Relaxed point defects in LaBiO2S (I4mm)

Each is one defect in a periodic cell, named by the atoms that it adds and removes. Nearby atoms may have rearranged, and its site needn't be the most stable one. Unless it was free, the lattice is the bulk crystal's, which may come from another functional.

One S vacancy (Bi12La12O24S11), relaxed in r2SCAN+rVV10:
59
Lattice="7.7733 -7.7733 0 -1.9433 -9.7166 -6.0975 3.8867 19.4333 0" pbc="T T T"
Bi 3.898 -11.615 -4.153
Bi 3.839 -7.703 -4.188
Bi 7.772 -7.581 -4.172
Bi 7.771 -4.226 -4.184
Bi 0.009 -3.797 -4.182
Bi 3.928 -0.001 -4.201
Bi 0.006 -7.687 -4.098
Bi 3.897 -3.894 -4.145
Bi 7.759 -0.15 -4.142
Bi 3.88 3.832 -4.127
Bi 7.753 3.919 -4.092
Bi 3.925 7.726 -4.141
O 5.831 -11.595 -3.056
O 3.872 -9.663 -3.07
O 5.777 -7.69 -3.145
O 1.942 -3.83 -3.056
O -0.004 -1.877 -3.123
O 3.891 -1.931 -3.07
O 1.996 0.063 -3.148
O 1.952 7.753 -3.062
O 3.873 9.738 -3.058
O -0.002 -5.767 -3.022
O 3.849 -5.814 -3.033
O 5.823 -3.974 -3.026
O 7.769 -1.99 -3.04
O 5.835 -0.031 -3.049
O 3.932 1.919 -3.044
O 7.787 1.942 -3.047
O 1.957 3.791 -3.025
O 5.843 3.897 -3.01
O 9.718 3.924 -3.001
O 3.894 5.81 -3.046
O 7.775 5.858 -3.021
O 5.831 7.783 -3.038
O 5.803 11.712 -3.016
La 1.903 -1.835 -1.668
La 9.755 9.838 -1.667
La 5.833 -2.003 -1.61
La 5.844 1.908 -1.599
La 1.919 5.782 -1.621
La 5.825 5.85 -1.554
La 9.718 5.918 -1.557
La 1.94 9.692 -1.61
La 5.825 9.743 -1.604
La 5.843 13.69 -1.564
La 5.889 -5.899 -1.534
La 1.892 1.857 -1.54
O 7.773 -7.375 -1.149
S 7.774 -3.943 -0.172
S 7.735 -0.053 -0.164
S 3.89 7.76 -0.181
S 7.77 7.864 -0.194
S 7.819 11.708 -0.156
S 3.907 15.75 -0.187
S 3.878 -3.854 -0.121
S 3.816 0.001 -0.147
S 3.894 3.87 -0.129
S 7.809 3.91 -0.09
S 3.874 11.725 -0.097
